Relaxed structures from a DFT study of the aqueous cleavage of the Si-O bond of Si(OSiH3)F2-OSiH3 (a cluster model of SiO2) by HF with H3O⁺; 3 further explicit waters, its parts already together

They can include metastable forms and fragments. Learned potentials proposed many of the starting structures.

The reactants' complex (3 F, 16 H, 6 O and 3 Si atoms, charge +1, singlet), relaxed in B3LYP-D4 in a continuum of water:
28
pbc="F F F"
F 0.579 -2.314 0.73
Si 1.594 -1.097 0.509
F 3.032 -1.725 0.812
O 1.521 -0.616 -1.004
Si 1.838 -0.706 -2.63
O 1.263 0.044 1.56
Si 1.565 1.302 2.596
F -1.491 1.901 1.457
O -0.488 2.123 -0.848
O -1.357 0.24 -2.158
O -2.122 -0.322 1.916
O -2.055 -1.694 -0.387
H 1.609 0.632 -3.21
H 3.253 -1.107 -2.803
H 0.946 -1.713 -3.242
H 0.551 1.264 3.669
H 1.498 2.571 1.84
H 2.921 1.12 3.164
H -1.379 -2.389 -0.311
H -0.874 1.281 -1.435
H -0.86 2.05 0.093
H 0.481 2.043 -0.789
H -2.153 0.499 -2.649
H -1.633 -0.493 -1.547
H -1.483 -0.738 2.518
H -1.77 0.863 1.676
H -2.105 -0.859 1.074
H -2.882 -2.159 -0.599

The products' complex (3 F, 16 H, 6 O and 3 Si atoms, charge +1, singlet), relaxed in B3LYP-D4 in a continuum of water:
28
pbc="F F F"
F 1.681 -1.142 -3.095
Si 1.313 -0.819 -1.583
F -0.214 -1.211 -1.432
O 1.662 0.671 -1.222
Si 1.709 2.332 -1.249
O 0.39 -0.262 1.427
Si 1.714 0.22 2.31
F 2.143 -1.844 -0.704
O -1.297 1.542 -2.032
O -1.704 0.896 0.436
O -0.807 -2.653 1.469
O -3.052 -1.26 0.608
H 3.059 2.717 -0.782
H 1.492 2.799 -2.633
H 0.682 2.859 -0.331
H 1.986 1.615 1.902
H 1.424 0.161 3.764
H 2.882 -0.642 2.01
H 0.02 -1.182 1.52
H -1.712 0.908 -2.638
H -2.319 0.064 0.453
H -1.678 2.403 -2.268
H -0.825 0.559 0.816
H -1.555 1.159 -0.539
H -0.408 -3.282 0.846
H -0.879 -3.134 2.309
H -2.331 -1.876 0.881
H -3.375 -1.598 -0.242

An intermediate (3 F, 16 H, 6 O and 3 Si atoms, charge +1, singlet), relaxed in B3LYP-D4 in a continuum of water:
28
pbc="F F F"
F 0.626 -2.738 0.948
Si 0.973 -1.068 0.862
F 1.351 0.58 0.838
O 0.92 -1.113 -0.812
Si 0.759 -2.433 -1.835
O -0.441 -0.721 1.707
Si -1.542 -1.775 2.418
F 2.377 -1.355 1.644
O -1.353 1.671 1.472
O -1.822 1.938 -1.043
O 2.146 2.685 -0.773
O 0.524 1.197 -2.021
H -0.56 -3.078 -1.659
H 0.86 -1.868 -3.199
H 1.854 -3.4 -1.606
H -0.867 -2.615 3.429
H -2.209 -2.605 1.394
H -2.533 -0.892 3.072
H 2.205 2.095 0.002
H -0.924 0.744 1.591
H -1.553 1.809 0.474
H -0.71 2.349 1.752
H -2.083 2.841 -1.294
H -2.557 1.365 -1.325
H 1.206 1.862 -1.605
H 3.044 2.729 -1.139
H -0.391 1.488 -1.717
H 0.701 0.308 -1.574

An intermediate (3 F, 16 H, 6 O and 3 Si atoms, charge +1, singlet), relaxed in B3LYP-D4 in a continuum of water:
28
pbc="F F F"
F -0.389 -0.215 -1.232
Si 0.489 -0.673 0.048
F 1.925 -0.329 -0.776
O 0.892 -2.222 0.347
Si 2.118 -3.304 0.056
O -1.091 -1.002 0.935
Si -1.546 -2.469 1.671
F 0.793 0.508 1.123
O 1.946 1.899 -2.378
O -0.19 3.078 -1.879
O -2.663 0.927 1.005
O -0.74 2.871 0.624
H 2.297 -3.478 -1.403
H 3.374 -2.818 0.67
H 1.704 -4.58 0.677
H -1.641 -3.532 0.654
H -2.879 -2.169 2.237
H -0.589 -2.807 2.741
H -1.785 -0.193 0.963
H 2.045 1.107 -1.807
H 0.725 2.568 -2.079
H 2.716 2.461 -2.192
H -0.416 3.001 -0.881
H -0.9 2.639 -2.382
H -3.285 0.899 0.26
H -2.103 1.727 0.859
H -0.018 2.377 1.055
H -0.79 3.727 1.082
